Relaxed structures: Im-3m Ta(110) on P42/nmc HfO2(101)

9 cells of Ta(110) on 3 of HfO2(101), with [3-31] along [1-1-1]; the film is strained by +1.2% and −4.1% in the plane and +2.1% along its normal. The learned potential PET-MAD placed the film on the substrate, for up to three pairs of terminations. DFT then relaxed up to 6 Å on each side of the interface, with the rest of the substrate held and the rest of the film rigid, and the same atoms of each slab alone.

The interface (Hf42O84Ta45), relaxed in r2SCAN+rVV10:
171
Lattice="3.5642 6.265 0 -7.1284 6.265 0 0 0 44.8" pbc="T T F"
O -5.362 5.683 7.093
O -1.798 5.683 7.093
O 1.766 5.683 7.093
O 0 2.238 7.297
O -3.564 8.503 7.297
O 0 8.503 7.297
Hf -5.352 7.567 7.928
Hf -1.788 7.567 7.928
Hf 1.776 7.567 7.928
Hf -3.552 4.524 8.024
Hf 0.012 4.524 8.024
Hf -3.552 10.789 8.024
O -1.779 3.644 8.609
O 1.786 3.644 8.609
O -1.779 9.909 8.609
O -0.006 0.114 8.853
O -3.57 6.379 8.853
O -0.006 6.379 8.853
O -5.35 7.774 9.995
O -1.786 7.774 9.995
O 1.778 7.774 9.995
O -3.562 4.261 10.258
O 0.002 4.261 10.258
O -3.562 10.527 10.258
Hf 0.001 0.277 10.898
Hf -1.783 3.38 10.854
Hf 1.781 3.38 10.854
Hf -3.563 6.542 10.898
Hf 0.001 6.542 10.898
Hf -1.783 9.645 10.854
O -5.346 5.679 11.481
O -1.782 5.679 11.481
O 1.782 5.679 11.481
O 0 2.149 11.748
O -3.564 8.414 11.748
O 0 8.414 11.748
O -1.782 3.565 12.938
O 1.782 3.565 12.938
O -1.782 9.83 12.938
O 0 0.022 13.222
O -3.564 6.287 13.222
O 0 6.287 13.222
Hf 0 2.3 13.813
Hf -5.346 5.433 13.813
Hf -1.782 5.433 13.813
Hf 1.782 5.433 13.813
Hf -3.564 8.565 13.813
Hf 0 8.565 13.813
O -5.346 7.712 14.404
O -1.782 7.712 14.404
O 1.782 7.712 14.404
O -3.564 4.168 14.688
O 0 4.168 14.688
O -3.564 10.433 14.688
O -5.346 5.593 15.869
O -1.782 5.593 15.869
O 1.782 5.593 15.869
O 0 2.05 16.153
O -3.564 8.315 16.153
O 0 8.315 16.153
Hf -3.564 4.328 16.744
Hf 0 4.328 16.744
Hf -5.346 7.461 16.744
Hf -1.782 7.461 16.744
Hf 1.782 7.461 16.744
Hf -3.564 10.593 16.744
O -1.782 3.474 17.335
O 1.782 3.474 17.335
O -1.782 9.739 17.335
O -3.564 6.196 17.619
O 0 6.196 17.619
O -3.564 12.461 17.619
O -5.346 7.621 18.8
O -1.782 7.621 18.8
O 1.782 7.621 18.8
O -3.564 4.077 19.085
O 0 4.077 19.085
O -3.564 10.342 19.085
Hf 0 0.091 19.675
Hf -1.782 3.223 19.675
Hf 1.782 3.223 19.675
Hf -3.564 6.356 19.675
Hf 0 6.356 19.675
Hf -1.782 9.488 19.675
O -5.346 5.502 20.266
O -1.782 5.502 20.266
O 1.782 5.502 20.266
O 0 1.959 20.55
O -3.564 8.224 20.55
O 0 8.224 20.55
O -1.735 3.38 21.711
O 1.738 3.358 21.733
O -1.768 9.681 21.758
O 0.014 6.047 21.988
O -3.579 6.086 21.971
O -3.571 12.434 22.069
Hf 1.779 5.212 22.593
Hf -1.789 5.251 22.567
Hf -3.522 8.413 22.596
Hf -0.065 8.453 22.573
Hf -0.007 2.086 22.675
Hf -5.349 5.291 22.662
O -1.781 7.465 23.104
O 1.643 7.598 23.23
O -5.224 7.526 23.275
O -3.45 4.055 23.438
O -3.631 10.302 23.409
O 0.006 3.946 23.558
O -5.327 5.236 24.738
O -1.773 5.457 24.747
O 1.814 5.452 24.722
O -0.012 1.292 24.774
O -3.371 8.384 25.022
O -0.257 8.403 25.017
Hf 1.62 7.448 25.434
Hf -3.427 4.205 25.527
Hf -3.723 10.534 25.509
Hf 0.027 4.434 25.617
Hf -5.305 7.342 25.565
Hf -1.842 7.249 25.673
O -1.564 3.139 25.818
O 1.619 3.176 25.834
O -3.661 6.25 26.492
O 0.122 6.312 26.534
O -3.215 12.072 26.875
O -1.268 10.06 27.001
Ta -1.338 2.898 28.031
Ta 1.515 3.35 28.057
Ta 1.86 6.24 28.213
Ta -3.357 7.643 28.313
Ta -0.541 8.469 28.348
Ta -3.589 4.954 28.389
Ta -0.885 5.61 28.381
Ta -2.878 10.418 28.358
Ta -6.163 7.021 28.471
Ta 0.281 4.531 30.624
Ta 0.668 7.297 30.617
Ta -4.503 8.704 30.642
Ta -4.12 11.499 30.635
Ta -0.181 1.785 30.663
Ta -2.46 3.821 30.658
Ta -4.885 5.934 30.691
Ta -2.126 6.622 30.683
Ta -1.702 9.404 30.672
Ta -1.33 2.788 33.03
Ta 1.442 3.484 33.03
Ta -3.707 4.876 33.03
Ta -0.934 5.572 33.03
Ta 1.838 6.269 33.03
Ta -6.083 6.965 33.03
Ta -3.31 7.661 33.03
Ta -0.538 8.357 33.03
Ta -2.914 10.445 33.03
Ta -0.14 1.748 35.427
Ta -2.516 3.837 35.427
Ta 0.256 4.533 35.427
Ta -4.892 5.925 35.427
Ta -2.12 6.621 35.427
Ta 0.652 7.317 35.427
Ta -4.496 8.71 35.427
Ta -1.724 9.406 35.427
Ta -4.1 11.494 35.427
Ta -1.326 2.796 37.689
Ta 1.446 3.492 37.689
Ta -3.702 4.884 37.689
Ta -0.93 5.58 37.689
Ta 1.842 6.276 37.689
Ta -6.078 6.973 37.689
Ta -3.306 7.669 37.689
Ta -0.534 8.365 37.689
Ta -2.91 10.453 37.689

The strained slab of Im-3m Ta(110) alone (Ta45), relaxed in r2SCAN+rVV10:
45
Lattice="3.5642 6.265 0 -7.1284 6.265 0 0 0 22.4" pbc="T T F"
Ta -1.379 2.825 6.556
Ta 1.393 3.521 6.556
Ta -3.754 4.913 6.557
Ta -0.982 5.609 6.556
Ta 1.789 6.304 6.556
Ta -6.131 7.001 6.557
Ta -3.359 7.697 6.556
Ta -0.587 8.393 6.557
Ta -2.963 10.481 6.556
Ta -0.19 1.781 8.831
Ta -2.566 3.869 8.832
Ta 0.206 4.565 8.832
Ta 2.978 5.261 8.831
Ta -4.942 5.958 8.832
Ta -2.17 6.653 8.831
Ta 0.602 7.349 8.832
Ta -4.546 8.742 8.832
Ta -1.774 9.438 8.832
Ta -1.378 2.825 11.201
Ta 1.394 3.521 11.201
Ta -3.754 4.913 11.201
Ta -0.982 5.609 11.201
Ta 1.79 6.305 11.201
Ta -6.13 7.001 11.201
Ta -3.358 7.697 11.201
Ta -0.586 8.393 11.201
Ta -2.962 10.482 11.201
Ta -0.187 1.785 13.598
Ta -2.563 3.874 13.598
Ta 0.209 4.57 13.598
Ta 2.981 5.266 13.598
Ta -4.94 5.962 13.598
Ta -2.167 6.658 13.598
Ta 0.605 7.354 13.598
Ta -4.544 8.746 13.598
Ta -1.771 9.442 13.598
Ta -1.374 2.833 15.86
Ta 1.399 3.529 15.86
Ta -3.75 4.921 15.86
Ta -0.978 5.617 15.86
Ta 1.795 6.313 15.86
Ta -6.126 7.009 15.86
Ta -3.354 7.705 15.86
Ta -0.582 8.402 15.86
Ta -2.958 10.49 15.86
